Relaxed structures from a DFT study of an adatom of P on free-standing monolayer phosphorene

They can include metastable forms and reference structures, such as a clean host or a free molecule. Learned potentials proposed many of the starting structures, and made any amorphous part.

A slab (P145, charge +2, net moment 1 μB), relaxed in r2SCAN+rVV10:
145
Lattice="19.7268 0 0 0 27.5215 0 0 0 18" pbc="T T F"
P 19.707 27.052 7.233
P 4.979 2.777 7.339
P 1.659 25.649 7.257
P 8.271 2.739 7.389
P 1.7 2.759 7.392
P 6.641 4.232 7.39
P 9.934 4.185 7.44
P 3.332 4.25 7.388
P 4.944 25.636 7.431
P 14.771 25.601 7.423
P 18.053 25.586 7.405
P 3.314 27.122 7.369
P 6.596 27.108 7.392
P 9.867 27.092 7.434
P 13.145 27.087 7.448
P 16.423 27.073 7.412
P 14.849 2.648 7.529
P 11.564 2.699 7.454
P 13.228 4.143 7.5
P 0.008 4.167 7.484
P 1.661 7.305 7.495
P 4.957 7.316 7.471
P 8.251 7.31 7.477
P 11.543 7.292 7.502
P 14.831 7.278 7.524
P 18.101 7.286 7.527
P 13.189 8.749 7.527
P 0.009 8.766 7.517
P 3.304 8.779 7.498
P 6.605 8.78 7.496
P 9.902 8.765 7.509
P 16.461 8.757 7.533
P 14.725 20.976 7.531
P 18.034 20.959 7.529
P 16.387 22.428 7.456
P 19.665 22.448 7.51
P 13.097 22.468 7.505
P 8.223 25.624 7.468
P 11.501 25.619 7.459
P 18.166 2.625 7.572
P 16.516 4.082 7.572
P 1.642 11.895 7.559
P 4.93 11.897 7.556
P 8.217 11.898 7.557
P 11.506 11.898 7.56
P 14.794 11.895 7.564
P 18.081 11.894 7.563
P 3.284 13.366 7.585
P 6.572 13.365 7.585
P 9.86 13.362 7.583
P 13.148 13.361 7.583
P 16.436 13.363 7.582
P 19.723 13.364 7.583
P 1.63 16.479 7.627
P 4.904 16.487 7.64
P 8.176 16.494 7.635
P 11.464 16.478 7.62
P 14.76 16.464 7.609
P 18.062 16.466 7.61
P 9.824 17.949 7.636
P 13.115 17.932 7.614
P 16.409 17.926 7.609
P 19.705 17.937 7.63
P 1.63 21.045 7.623
P 11.434 21.025 7.577
P 8.139 21.066 7.632
P 9.802 22.508 7.564
P 6.517 22.56 7.636
P 3.264 17.956 7.659
P 6.535 17.963 7.654
P 4.849 21.131 7.705
P 3.199 22.586 7.683
P 0.192 0.35 9.295
P 1.447 24.902 9.346
P 4.973 1.935 9.42
P 16.448 0.272 9.54
P 3.36 0.441 9.463
P 9.871 0.423 9.516
P 6.596 0.459 9.464
P 1.745 1.932 9.474
P 8.247 1.907 9.479
P 11.538 1.86 9.542
P 3.331 4.992 9.508
P 6.612 4.987 9.508
P 9.897 4.979 9.545
P 4.973 6.46 9.548
P 16.395 23.316 9.517
P 14.771 24.794 9.522
P 18.006 24.815 9.526
P 13.157 0.361 9.555
P 14.837 1.796 9.606
P 0.048 4.985 9.576
P 13.19 4.968 9.592
P 16.488 4.967 9.639
P 8.256 6.45 9.555
P 11.545 6.437 9.584
P 14.836 6.432 9.61
P 18.124 6.447 9.615
P 1.687 6.459 9.574
P 0.011 9.569 9.616
P 3.299 9.565 9.603
P 6.588 9.565 9.603
P 9.877 9.566 9.611
P 13.167 9.568 9.624
P 16.451 9.572 9.628
P 1.655 11.037 9.634
P 4.943 11.033 9.63
P 8.231 11.03 9.632
P 11.52 11.031 9.637
P 14.805 11.039 9.643
P 18.094 11.04 9.642
P 13.119 23.346 9.576
P 19.622 23.322 9.574
P 9.827 23.395 9.632
P 11.495 24.831 9.568
P 8.209 24.896 9.6
P 4.92 24.986 9.582
P 18.149 1.685 9.67
P 3.273 14.155 9.69
P 6.56 14.156 9.69
P 9.845 14.164 9.686
P 13.134 14.165 9.684
P 16.424 14.162 9.683
P 19.711 14.158 9.685
P 1.629 15.627 9.706
P 4.915 15.624 9.716
P 8.198 15.628 9.713
P 11.487 15.63 9.704
P 14.778 15.631 9.697
P 18.068 15.631 9.696
P 6.529 18.792 9.748
P 9.82 18.787 9.724
P 13.108 18.773 9.7
P 16.393 18.763 9.694
P 19.68 18.764 9.718
P 1.592 20.241 9.72
P 11.468 20.247 9.688
P 14.754 20.238 9.654
P 18.035 20.234 9.656
P 8.175 20.259 9.73
P 6.529 23.462 9.691
P 3.243 18.777 9.754
P 4.879 20.26 9.779
P 3.219 23.577 9.757
P 0.811 26.409 10.767

A slab (P145, charge +2, net moment 1 μB), relaxed in r2SCAN+rVV10:
145
Lattice="19.7268 0 0 0 27.5215 0 0 0 18" pbc="T T F"
P 18.064 25.679 7.236
P 0.014 27.084 7.243
P 14.744 2.811 7.431
P 0.061 22.442 7.449
P 3.339 22.422 7.392
P 6.629 22.461 7.439
P 1.67 25.613 7.371
P 4.952 25.628 7.384
P 8.225 25.644 7.418
P 11.504 25.647 7.436
P 14.782 25.662 7.407
P 3.299 27.101 7.408
P 6.58 27.115 7.438
P 9.859 27.118 7.428
P 13.13 27.135 7.399
P 16.411 27.151 7.381
P 8.161 2.733 7.537
P 11.454 2.773 7.478
P 18.023 2.792 7.481
P 13.084 4.264 7.523
P 16.391 4.282 7.517
P 1.692 20.951 7.475
P 5 20.967 7.476
P 8.293 21.015 7.527
P 9.923 22.502 7.503
P 4.875 2.679 7.61
P 6.497 4.175 7.624
P 9.792 4.218 7.57
P 19.716 4.195 7.609
P 0.02 17.909 7.639
P 3.318 17.897 7.617
P 6.612 17.902 7.629
P 18.094 21.038 7.571
P 11.587 21.059 7.586
P 13.208 22.556 7.581
P 16.526 22.582 7.629
P 1.557 2.652 7.659
P 3.207 4.108 7.696
P 1.624 7.295 7.713
P 4.894 7.288 7.714
P 8.182 7.303 7.699
P 11.472 7.32 7.673
P 14.765 7.326 7.661
P 18.063 7.315 7.68
P 3.264 8.764 7.732
P 6.536 8.758 7.734
P 9.822 8.774 7.718
P 13.118 8.788 7.7
P 16.419 8.786 7.694
P 19.715 8.772 7.712
P 1.644 11.873 7.734
P 4.933 11.874 7.742
P 8.22 11.877 7.747
P 11.506 11.879 7.743
P 14.793 11.878 7.734
P 18.081 11.876 7.729
P 0.001 13.343 7.721
P 3.29 13.34 7.724
P 6.578 13.339 7.734
P 9.865 13.341 7.74
P 13.151 13.345 7.737
P 16.439 13.345 7.728
P 1.663 16.437 7.659
P 4.966 16.434 7.664
P 8.262 16.448 7.684
P 11.548 16.466 7.702
P 14.819 16.46 7.701
P 18.094 16.451 7.679
P 9.901 17.921 7.658
P 13.189 17.937 7.677
P 16.459 17.929 7.675
P 14.876 21.125 7.659
P 19.531 0.332 9.326
P 18.278 24.885 9.309
P 9.853 0.396 9.532
P 13.128 0.435 9.492
P 16.363 0.421 9.494
P 11.475 1.88 9.542
P 14.75 1.914 9.487
P 17.98 1.913 9.54
P 0.106 23.309 9.513
P 3.333 23.309 9.452
P 6.606 23.34 9.508
P 1.721 24.802 9.477
P 4.955 24.786 9.468
P 8.228 24.824 9.514
P 14.807 24.973 9.545
P 3.277 0.247 9.554
P 6.568 0.333 9.566
P 8.186 1.832 9.597
P 1.691 20.254 9.611
P 4.97 20.26 9.61
P 9.895 23.388 9.57
P 13.194 23.454 9.637
P 11.514 24.887 9.555
P 1.576 1.656 9.73
P 4.889 1.766 9.659
P 6.534 4.945 9.738
P 9.828 4.958 9.695
P 13.114 4.968 9.658
P 16.394 4.973 9.655
P 19.675 4.965 9.72
P 11.468 6.43 9.737
P 14.752 6.442 9.725
P 18.037 6.441 9.747
P 0.047 18.787 9.705
P 3.333 18.786 9.679
P 6.615 18.799 9.69
P 9.903 18.814 9.723
P 13.195 18.819 9.748
P 16.484 18.802 9.747
P 8.254 20.271 9.65
P 11.548 20.283 9.698
P 14.848 20.283 9.746
P 18.136 20.263 9.679
P 16.508 23.561 9.705
P 3.235 4.944 9.785
P 1.6 6.427 9.788
P 4.887 6.41 9.787
P 8.179 6.415 9.765
P 3.271 9.58 9.827
P 6.555 9.576 9.831
P 9.847 9.574 9.821
P 13.138 9.573 9.807
P 16.427 9.573 9.8
P 19.713 9.577 9.81
P 4.917 11.049 9.835
P 8.204 11.04 9.835
P 11.494 11.04 9.83
P 14.784 11.043 9.82
P 18.07 11.048 9.817
P 1.629 11.051 9.826
P 0.014 14.19 9.801
P 3.3 14.195 9.802
P 6.589 14.198 9.813
P 9.879 14.197 9.821
P 13.166 14.189 9.822
P 16.454 14.187 9.812
P 1.657 15.664 9.77
P 4.945 15.665 9.777
P 8.236 15.663 9.793
P 11.528 15.661 9.805
P 14.812 15.658 9.801
P 18.097 15.66 9.783
P 18.895 26.364 10.764

A slab (P145, charge +1), relaxed in r2SCAN+rVV10:
145
Lattice="19.7268 0 0 0 27.5215 0 0 0 18" pbc="T T F"
P 18.066 25.675 7.24
P 0.018 27.076 7.242
P 14.743 2.8 7.401
P 3.34 22.428 7.4
P 6.63 22.473 7.449
P 1.674 25.607 7.375
P 4.955 25.62 7.397
P 8.225 25.635 7.433
P 11.502 25.641 7.445
P 14.78 25.656 7.409
P 3.304 27.095 7.412
P 6.581 27.109 7.447
P 9.858 27.115 7.433
P 13.128 27.13 7.396
P 16.41 27.143 7.376
P 8.16 2.715 7.511
P 11.453 2.756 7.45
P 18.024 2.78 7.457
P 9.79 4.206 7.52
P 13.08 4.254 7.473
P 16.392 4.269 7.476
P 1.692 20.959 7.473
P 5.003 20.975 7.472
P 8.293 21.022 7.518
P 0.06 22.448 7.454
P 9.923 22.513 7.509
P 1.558 2.642 7.634
P 4.877 2.666 7.586
P 6.498 4.165 7.579
P 19.716 4.183 7.572
P 4.894 7.281 7.647
P 8.181 7.294 7.624
P 11.47 7.313 7.598
P 14.765 7.321 7.594
P 18.063 7.31 7.621
P 9.821 8.773 7.635
P 13.116 8.785 7.622
P 16.42 8.781 7.626
P 19.716 8.768 7.646
P 1.664 16.446 7.625
P 4.967 16.442 7.62
P 8.262 16.454 7.634
P 18.094 16.459 7.644
P 0.02 17.917 7.618
P 3.318 17.907 7.592
P 6.613 17.914 7.596
P 9.902 17.933 7.621
P 13.189 17.946 7.644
P 16.459 17.937 7.649
P 18.094 21.044 7.567
P 11.585 21.063 7.576
P 13.206 22.562 7.582
P 16.525 22.585 7.63
P 3.209 4.098 7.656
P 1.624 7.29 7.652
P 3.264 8.76 7.661
P 6.535 8.755 7.654
P 1.644 11.878 7.672
P 4.933 11.877 7.671
P 8.219 11.878 7.668
P 11.505 11.88 7.665
P 14.793 11.882 7.665
P 18.082 11.88 7.668
P 0.002 13.347 7.667
P 3.291 13.345 7.665
P 6.578 13.347 7.665
P 9.864 13.349 7.667
P 16.439 13.349 7.671
P 13.15 13.35 7.67
P 11.548 16.472 7.651
P 14.819 16.467 7.658
P 14.874 21.129 7.651
P 19.532 0.339 9.317
P 18.277 24.888 9.314
P 9.852 0.402 9.53
P 13.127 0.443 9.482
P 16.36 0.426 9.483
P 11.474 1.892 9.523
P 14.749 1.922 9.464
P 17.977 1.914 9.522
P 0.106 23.313 9.519
P 3.334 23.306 9.463
P 6.609 23.336 9.522
P 1.723 24.802 9.481
P 4.956 24.784 9.482
P 8.232 24.826 9.53
P 14.804 24.972 9.549
P 3.279 0.255 9.552
P 6.569 0.341 9.568
P 4.89 1.778 9.644
P 8.186 1.845 9.582
P 9.826 4.962 9.636
P 13.109 4.974 9.601
P 16.391 4.981 9.605
P 1.692 20.247 9.603
P 4.974 20.254 9.6
P 8.257 20.266 9.634
P 9.897 23.382 9.58
P 13.194 23.449 9.641
P 11.515 24.886 9.566
P 1.578 1.665 9.712
P 3.239 4.952 9.735
P 6.536 4.951 9.684
P 19.676 4.972 9.674
P 1.602 6.432 9.73
P 4.891 6.419 9.724
P 8.18 6.427 9.696
P 11.465 6.44 9.667
P 14.748 6.449 9.661
P 18.036 6.446 9.691
P 6.558 9.572 9.748
P 9.845 9.569 9.736
P 13.134 9.569 9.726
P 16.424 9.571 9.728
P 19.714 9.576 9.741
P 11.491 11.04 9.748
P 14.779 11.04 9.746
P 0.014 14.185 9.75
P 3.304 14.188 9.746
P 6.592 14.188 9.748
P 1.659 15.657 9.727
P 4.949 15.66 9.725
P 8.238 15.659 9.734
P 11.525 15.657 9.746
P 18.096 15.652 9.739
P 0.046 18.781 9.688
P 3.335 18.779 9.659
P 6.618 18.788 9.665
P 9.903 18.8 9.694
P 13.193 18.809 9.721
P 16.481 18.795 9.726
P 11.547 20.277 9.68
P 14.845 20.276 9.731
P 18.134 20.255 9.67
P 16.505 23.561 9.708
P 3.275 9.578 9.752
P 1.632 11.048 9.758
P 4.921 11.048 9.759
P 8.205 11.042 9.753
P 18.069 11.043 9.751
P 9.879 14.186 9.752
P 13.162 14.18 9.758
P 16.452 14.18 9.757
P 14.808 15.65 9.75
P 18.901 26.374 10.76

A slab (P145, net moment 1 μB), relaxed in r2SCAN+rVV10:
145
Lattice="19.7268 0 0 0 27.5215 0 0 0 18" pbc="T T F"
P 8.196 2.704 7.337
P 11.487 2.726 7.31
P 14.773 2.751 7.295
P 9.833 4.184 7.324
P 13.119 4.214 7.303
P 16.42 4.218 7.316
P 8.204 7.295 7.337
P 11.491 7.302 7.327
P 14.782 7.302 7.33
P 18.076 7.294 7.347
P 3.279 8.76 7.345
P 6.559 8.762 7.341
P 9.845 8.769 7.334
P 13.137 8.772 7.33
P 16.433 8.766 7.336
P 19.722 8.761 7.343
P 1.644 11.88 7.34
P 4.931 11.88 7.339
P 8.219 11.88 7.337
P 11.508 11.881 7.336
P 14.796 11.881 7.338
P 18.083 11.881 7.34
P 0.001 13.35 7.34
P 3.288 13.349 7.338
P 6.576 13.349 7.336
P 9.864 13.35 7.338
P 13.152 13.351 7.34
P 16.44 13.351 7.341
P 1.651 16.465 7.339
P 4.946 16.458 7.332
P 8.238 16.461 7.337
P 11.524 16.467 7.344
P 14.805 16.47 7.349
P 18.089 16.469 7.346
P 3.301 17.928 7.333
P 6.592 17.928 7.331
P 9.88 17.935 7.341
P 1.662 21.015 7.32
P 4.966 21.016 7.308
P 8.252 21.045 7.328
P 3.312 22.479 7.297
P 6.598 22.503 7.313
P 9.889 22.524 7.34
P 4.933 25.632 7.331
P 8.221 25.64 7.33
P 11.514 25.641 7.338
P 18.083 25.662 7.288
P 0.004 27.091 7.281
P 6.573 27.109 7.338
P 9.866 27.11 7.329
P 13.153 27.118 7.33
P 1.622 2.691 7.406
P 4.903 2.693 7.372
P 18.052 2.725 7.362
P 3.267 4.171 7.371
P 6.543 4.165 7.352
P 19.718 4.17 7.366
P 1.636 7.289 7.354
P 4.918 7.287 7.351
P 0.008 17.936 7.35
P 13.166 17.942 7.354
P 16.447 17.941 7.357
P 11.541 21.063 7.355
P 14.816 21.056 7.373
P 18.094 21.061 7.369
P 0.031 22.508 7.367
P 13.182 22.535 7.373
P 16.46 22.538 7.407
P 1.648 25.623 7.385
P 14.804 25.65 7.357
P 3.282 27.1 7.356
P 16.437 27.129 7.385
P 6.568 0.401 9.432
P 9.861 0.42 9.415
P 13.146 0.449 9.406
P 19.598 0.39 9.352
P 8.207 1.879 9.425
P 11.493 1.902 9.4
P 14.773 1.928 9.381
P 6.561 4.999 9.438
P 9.848 5.002 9.416
P 13.131 5.008 9.404
P 16.415 5.013 9.414
P 19.708 5.006 9.448
P 1.628 6.473 9.446
P 4.919 6.471 9.443
P 8.204 6.47 9.426
P 11.488 6.476 9.415
P 14.772 6.481 9.418
P 18.064 6.478 9.438
P 3.283 9.59 9.432
P 6.57 9.589 9.428
P 9.856 9.588 9.424
P 13.144 9.587 9.422
P 16.433 9.587 9.426
P 19.722 9.588 9.43
P 1.639 11.058 9.43
P 4.927 11.059 9.429
P 8.214 11.06 9.427
P 11.501 11.057 9.425
P 14.789 11.056 9.426
P 18.078 11.057 9.429
P 0.006 14.172 9.43
P 3.294 14.173 9.427
P 6.582 14.171 9.426
P 9.869 14.169 9.428
P 13.156 14.169 9.431
P 16.445 14.17 9.432
P 1.651 15.642 9.428
P 4.939 15.642 9.424
P 8.228 15.64 9.427
P 11.513 15.639 9.431
P 14.801 15.639 9.436
P 18.089 15.64 9.434
P 3.311 18.749 9.422
P 0.02 18.753 9.441
P 6.596 18.753 9.419
P 9.88 18.759 9.43
P 13.165 18.758 9.447
P 16.457 18.757 9.449
P 1.668 20.218 9.418
P 4.953 20.222 9.408
P 8.236 20.227 9.419
P 11.523 20.23 9.441
P 3.313 23.303 9.382
P 6.594 23.329 9.402
P 9.879 23.352 9.427
P 4.94 24.781 9.407
P 8.226 24.811 9.416
P 11.519 24.829 9.432
P 18.216 24.849 9.361
P 3.274 0.373 9.454
P 16.403 0.437 9.479
P 1.625 1.844 9.498
P 4.909 1.859 9.46
P 18.021 1.95 9.466
P 3.272 5.002 9.454
P 14.812 20.227 9.456
P 18.103 20.225 9.451
P 0.062 23.286 9.471
P 13.176 23.37 9.46
P 16.461 23.385 9.497
P 1.684 24.794 9.479
P 14.812 24.855 9.455
P 18.917 26.384 10.719

A slab (P145, net moment 1 μB), relaxed in r2SCAN+rVV10:
145
Lattice="19.7268 0 0 0 27.5215 0 0 0 18" pbc="T T F"
P 8.203 2.719 7.345
P 11.494 2.74 7.319
P 14.779 2.764 7.302
P 9.84 4.198 7.343
P 13.125 4.229 7.322
P 16.428 4.231 7.332
P 1.671 21.012 7.34
P 4.974 21.015 7.327
P 8.259 21.045 7.348
P 3.319 22.478 7.308
P 6.605 22.503 7.325
P 4.94 25.637 7.33
P 8.228 25.645 7.328
P 11.521 25.647 7.337
P 18.089 25.666 7.284
P 0.011 27.095 7.28
P 6.579 27.114 7.335
P 9.872 27.116 7.328
P 13.16 27.124 7.33
P 1.63 2.704 7.41
P 4.911 2.707 7.377
P 18.059 2.737 7.367
P -0.002 4.183 7.379
P 3.275 4.185 7.385
P 6.551 4.18 7.368
P 1.644 7.304 7.39
P 4.926 7.302 7.389
P 8.212 7.309 7.378
P 11.499 7.316 7.369
P 14.79 7.316 7.369
P 18.083 7.309 7.384
P 0.002 8.775 7.389
P 3.287 8.774 7.393
P 6.568 8.776 7.39
P 9.853 8.783 7.384
P 13.145 8.786 7.378
P 16.44 8.78 7.383
P 1.652 11.888 7.4
P 4.939 11.887 7.399
P 8.227 11.888 7.398
P 11.515 11.889 7.397
P 14.803 11.889 7.397
P 18.091 11.889 7.399
P 0.009 13.357 7.4
P 3.296 13.357 7.399
P 6.584 13.356 7.398
P 9.872 13.357 7.399
P 13.16 13.358 7.4
P 16.447 13.358 7.401
P 1.659 16.464 7.389
P 4.954 16.458 7.383
P 8.246 16.461 7.387
P 11.532 16.467 7.394
P 14.813 16.469 7.399
P 18.097 16.469 7.396
P 0.016 17.935 7.391
P 3.309 17.928 7.375
P 6.6 17.927 7.373
P 9.887 17.934 7.382
P 13.173 17.942 7.395
P 16.455 17.94 7.398
P 11.548 21.063 7.374
P 14.824 21.056 7.391
P 18.1 21.059 7.386
P 0.039 22.505 7.375
P 9.897 22.524 7.351
P 13.189 22.535 7.383
P 16.468 22.537 7.416
P 1.656 25.626 7.381
P 14.811 25.656 7.355
P 3.289 27.105 7.351
P 16.445 27.134 7.381
P 3.28 0.378 9.449
P 6.574 0.405 9.429
P 9.868 0.425 9.414
P 19.605 0.392 9.352
P 13.153 0.454 9.406
P 8.213 1.882 9.428
P 11.5 1.906 9.405
P 14.78 1.933 9.384
P 9.855 5.002 9.44
P 13.139 5.008 9.427
P 16.423 5.012 9.436
P 1.676 20.231 9.443
P 4.96 20.235 9.433
P 8.244 20.24 9.445
P 3.321 23.311 9.389
P 6.601 23.339 9.41
P 9.887 23.362 9.433
P 4.947 24.791 9.409
P 8.233 24.82 9.417
P 11.526 24.839 9.433
P 18.222 24.856 9.36
P 16.41 0.442 9.476
P 1.632 1.849 9.498
P 4.916 1.864 9.46
P 18.029 1.953 9.466
P 3.279 5.002 9.474
P 6.568 4.999 9.46
P 19.715 5.005 9.466
P 1.634 6.472 9.476
P 4.926 6.471 9.475
P 8.211 6.47 9.461
P 11.496 6.476 9.45
P 14.78 6.481 9.451
P 18.072 6.477 9.469
P 0.003 9.591 9.482
P 3.29 9.592 9.484
P 6.577 9.592 9.482
P 9.864 9.591 9.478
P 13.152 9.59 9.475
P 16.441 9.59 9.477
P 1.646 11.061 9.488
P 4.935 11.062 9.488
P 8.221 11.063 9.486
P 11.509 11.06 9.484
P 14.797 11.059 9.484
P 18.085 11.06 9.486
P 0.014 14.181 9.489
P 3.302 14.182 9.486
P 6.59 14.181 9.486
P 9.877 14.179 9.488
P 13.164 14.179 9.49
P 16.453 14.179 9.491
P 11.522 15.649 9.486
P 14.809 15.649 9.489
P 1.658 15.652 9.482
P 4.947 15.652 9.479
P 8.236 15.651 9.482
P 18.096 15.65 9.487
P 0.027 18.766 9.477
P 3.319 18.762 9.457
P 6.603 18.767 9.454
P 9.888 18.773 9.465
P 13.173 18.772 9.482
P 16.465 18.77 9.484
P 11.531 20.244 9.466
P 14.82 20.241 9.481
P 18.111 20.238 9.474
P 0.07 23.293 9.473
P 13.184 23.381 9.466
P 16.469 23.394 9.503
P 1.691 24.801 9.477
P 14.821 24.865 9.455
P 18.916 26.388 10.72

A slab (P145, charge +1), relaxed in HSE06:
145
Lattice="19.7035 0 0 0 27.4992 0 0 0 18" pbc="T T F"
P 0.02 27.04 7.242
P 18.043 25.645 7.251
P 11.439 2.738 7.419
P 14.726 2.782 7.368
P 18.002 2.762 7.426
P 13.064 4.235 7.424
P 16.373 4.251 7.429
P 3.336 22.416 7.429
P 1.674 25.575 7.392
P 4.951 25.589 7.418
P 14.76 25.626 7.423
P 3.302 27.063 7.417
P 9.845 27.084 7.441
P 13.11 27.099 7.401
P 16.388 27.113 7.376
P 8.15 2.697 7.483
P 6.489 4.146 7.533
P 9.777 4.188 7.472
P 19.694 4.163 7.53
P 8.172 7.281 7.542
P 11.457 7.298 7.517
P 14.748 7.306 7.514
P 18.042 7.297 7.539
P 9.81 8.759 7.545
P 13.101 8.771 7.532
P 16.4 8.768 7.537
P 1.689 20.948 7.5
P 4.997 20.964 7.496
P 8.283 21.011 7.541
P 0.06 22.436 7.483
P 6.622 22.46 7.479
P 9.911 22.502 7.538
P 8.215 25.605 7.454
P 11.487 25.611 7.465
P 6.574 27.078 7.456
P 1.555 2.62 7.615
P 4.871 2.647 7.56
P 3.203 4.078 7.612
P 1.621 7.277 7.571
P 4.888 7.268 7.566
P 3.259 8.747 7.572
P 6.527 8.743 7.564
P 19.692 8.755 7.559
P 1.642 11.877 7.587
P 4.926 11.876 7.587
P 8.209 11.877 7.582
P 11.492 11.879 7.579
P 14.776 11.88 7.579
P 18.061 11.879 7.582
P 0.001 13.346 7.595
P 3.286 13.345 7.594
P 6.569 13.346 7.593
P 9.852 13.348 7.593
P 13.135 13.349 7.595
P 16.42 13.348 7.596
P 1.662 16.449 7.596
P 4.96 16.446 7.592
P 8.251 16.457 7.602
P 11.534 16.474 7.617
P 14.803 16.47 7.625
P 18.073 16.461 7.614
P 0.02 17.919 7.607
P 3.313 17.91 7.586
P 6.604 17.917 7.587
P 9.889 17.935 7.609
P 13.173 17.947 7.63
P 16.441 17.939 7.636
P 18.071 21.037 7.596
P 11.571 21.054 7.597
P 13.191 22.551 7.611
P 14.858 21.122 7.675
P 16.507 22.579 7.666
P 19.508 0.34 9.297
P 18.257 24.879 9.32
P 14.733 1.931 9.43
P 3.277 0.26 9.539
P 9.841 0.412 9.518
P 16.338 0.429 9.464
P 13.112 0.452 9.466
P 11.462 1.902 9.491
P 17.956 1.914 9.488
P 13.094 4.979 9.531
P 16.371 4.986 9.538
P 0.104 23.307 9.534
P 3.328 23.29 9.481
P 6.6 23.319 9.541
P 1.722 24.792 9.493
P 4.95 24.769 9.497
P 8.221 24.81 9.544
P 6.562 0.35 9.557
P 4.883 1.786 9.617
P 8.177 1.856 9.553
P 6.529 4.959 9.614
P 9.815 4.968 9.567
P 19.651 4.98 9.608
P 1.599 6.439 9.645
P 4.885 6.425 9.638
P 8.17 6.433 9.61
P 11.452 6.445 9.582
P 14.73 6.453 9.578
P 18.014 6.453 9.605
P 6.551 9.562 9.644
P 9.834 9.56 9.631
P 13.118 9.56 9.622
P 16.404 9.563 9.625
P 19.69 9.567 9.64
P 11.478 11.03 9.646
P 14.762 11.03 9.645
P 18.047 11.033 9.65
P 1.689 20.222 9.612
P 4.968 20.23 9.606
P 8.248 20.24 9.639
P 9.886 23.367 9.598
P 11.5 24.873 9.578
P 14.784 24.963 9.557
P 1.573 1.667 9.685
P 3.235 4.96 9.667
P 3.271 9.569 9.65
P 1.629 11.037 9.658
P 4.915 11.037 9.658
P 8.195 11.031 9.651
P 0.014 14.158 9.676
P 3.299 14.162 9.673
P 6.584 14.162 9.674
P 9.867 14.161 9.676
P 13.147 14.155 9.68
P 16.431 14.155 9.681
P 1.656 15.63 9.674
P 4.943 15.633 9.672
P 8.228 15.632 9.678
P 11.511 15.63 9.688
P 14.79 15.624 9.693
P 18.074 15.625 9.685
P 0.046 18.755 9.678
P 3.331 18.754 9.653
P 6.61 18.762 9.656
P 9.892 18.774 9.681
P 13.177 18.782 9.706
P 16.461 18.768 9.713
P 11.533 20.25 9.682
P 14.827 20.249 9.734
P 18.113 20.229 9.678
P 13.179 23.437 9.657
P 16.488 23.557 9.724
P 18.881 26.371 10.758

A slab (P145, net moment 1 μB), relaxed in HSE06:
145
Lattice="19.7035 0 0 0 27.4992 0 0 0 18" pbc="T T F"
P 0.001 13.326 7.341
P 3.285 13.326 7.34
P 6.569 13.326 7.34
P 9.853 13.327 7.34
P 13.137 13.327 7.342
P 16.421 13.327 7.342
P 1.65 16.444 7.311
P 4.94 16.439 7.307
P 8.227 16.441 7.311
P 11.509 16.447 7.317
P 14.787 16.449 7.32
P 18.068 16.448 7.317
P 0.009 17.916 7.313
P 3.297 17.909 7.301
P 6.583 17.908 7.299
P 9.867 17.915 7.307
P 13.149 17.921 7.318
P 16.428 17.92 7.319
P 1.66 21.003 7.288
P 4.958 21.006 7.279
P 8.24 21.033 7.297
P 11.525 21.05 7.321
P 14.797 21.043 7.335
P 18.071 21.047 7.332
P 0.031 22.494 7.338
P 3.307 22.47 7.275
P 6.588 22.492 7.293
P 9.875 22.511 7.317
P 13.164 22.522 7.345
P 4.926 25.624 7.342
P 8.21 25.631 7.339
P 11.499 25.634 7.346
P 18.058 25.658 7.286
P 0.004 27.083 7.317
P 4.899 2.7 7.423
P 8.187 2.711 7.393
P 11.475 2.73 7.369
P 18.034 2.722 7.424
P 14.756 2.752 7.354
P 3.265 4.177 7.429
P 6.538 4.171 7.414
P 9.823 4.188 7.39
P 13.106 4.215 7.372
P 16.405 4.214 7.386
P 19.695 4.169 7.431
P 1.635 7.276 7.414
P 4.914 7.276 7.411
P 8.196 7.283 7.4
P 11.48 7.289 7.392
P 14.767 7.287 7.394
P 18.055 7.281 7.408
P 3.275 8.746 7.397
P 6.554 8.749 7.393
P 19.699 8.746 7.395
P 9.836 8.755 7.387
P 13.124 8.756 7.383
P 16.414 8.751 7.388
P 1.642 11.857 7.359
P 4.926 11.857 7.358
P 8.21 11.857 7.357
P 11.494 11.858 7.356
P 14.778 11.858 7.357
P 18.062 11.858 7.358
P 16.439 22.524 7.378
P 1.645 25.613 7.393
P 14.785 25.643 7.361
P 3.278 27.091 7.38
P 6.563 27.099 7.363
P 9.852 27.101 7.356
P 13.136 27.109 7.357
P 16.415 27.122 7.412
P 1.624 2.695 7.461
P 18.188 24.814 9.331
P 9.848 0.41 9.438
P 13.13 0.437 9.432
P 19.574 0.365 9.386
P 11.479 1.891 9.44
P 14.756 1.916 9.421
P 1.638 11.061 9.446
P 4.922 11.062 9.446
P 8.205 11.062 9.444
P 11.489 11.06 9.442
P 14.773 11.059 9.442
P 18.057 11.06 9.445
P 0.006 14.17 9.41
P 3.29 14.17 9.408
P 6.574 14.169 9.408
P 9.858 14.167 9.41
P 13.141 14.168 9.411
P 16.425 14.168 9.411
P 1.649 15.638 9.394
P 4.933 15.638 9.392
P 8.218 15.637 9.395
P 11.5 15.636 9.398
P 14.783 15.636 9.4
P 18.067 15.637 9.398
P 0.018 18.737 9.39
P 3.306 18.734 9.375
P 6.587 18.738 9.373
P 9.868 18.743 9.382
P 13.149 18.742 9.396
P 16.436 18.741 9.397
P 1.665 20.201 9.371
P 4.945 20.205 9.363
P 8.226 20.21 9.374
P 11.509 20.212 9.392
P 14.794 20.209 9.404
P 18.08 20.207 9.399
P 0.059 23.258 9.434
P 3.306 23.273 9.356
P 6.584 23.299 9.377
P 9.866 23.321 9.398
P 13.16 23.338 9.427
P 4.932 24.751 9.397
P 8.215 24.779 9.404
P 11.504 24.796 9.418
P 14.793 24.822 9.437
P 3.27 0.367 9.474
P 6.56 0.392 9.453
P 16.382 0.42 9.506
P 1.626 1.838 9.531
P 4.904 1.851 9.492
P 8.197 1.868 9.461
P 18.004 1.925 9.509
P 3.27 4.999 9.503
P 6.554 4.996 9.49
P 9.837 4.999 9.472
P 13.117 5.003 9.461
P 16.398 5.006 9.472
P 19.686 5 9.501
P 1.627 6.469 9.497
P 4.914 6.468 9.494
P 8.196 6.467 9.48
P 11.476 6.472 9.471
P 14.757 6.476 9.474
P 18.045 6.473 9.491
P 3.28 9.593 9.464
P 6.563 9.592 9.461
P 9.845 9.592 9.458
P 13.13 9.59 9.455
P 16.415 9.59 9.458
P 19.7 9.592 9.462
P 16.439 23.352 9.463
P 1.679 24.765 9.466
P 18.859 26.317 10.725
